Relaxed structures from a DFT study of gaseous W(CO)2(N2); name: dicarbonyl(dinitrogen)tungsten

They can include metastable forms and fragments. An ion may have rearranged or come apart. Learned potentials proposed many of the starting structures.

The neutral form of W(CO)2(N2) (2 C, 2 N, 2 O and 1 W atoms, singlet), relaxed in ωB97X-D3(BJ):
7
pbc="F F F"
W -0.66 0.736 0.769
C -0.888 0.572 -1.112
O -0.999 0.45 -2.26
C 1.2 0.87 0.394
O 2.33 0.924 0.142
N -0.522 -1.227 0.967
N -0.462 -2.326 1.101

The cation of W(CO)2(N2) (2 C, 2 N, 2 O and 1 W atoms, charge +1, quartet), relaxed in ωB97X-D3(BJ):
7
pbc="F F F"
W 0.16 -0.547 -0.398
C -0.237 0.987 0.799
O -0.458 1.858 1.488
C 1.519 -1.206 0.998
O 2.257 -1.546 1.781
N -1.265 0.07 -1.95
N -1.976 0.384 -2.718

The anion of W(CO)2(N2) (2 C, 2 N, 2 O and 1 W atoms, charge -1, doublet), relaxed in ωB97X-D3(BJ):
7
pbc="F F F"
W -0.598 0.799 0.833
C -0.907 0.59 -1.033
O -1.088 0.463 -2.187
C 1.231 0.794 0.306
O 2.357 0.791 -0.029
N -0.509 -1.163 0.989
N -0.486 -2.274 1.121
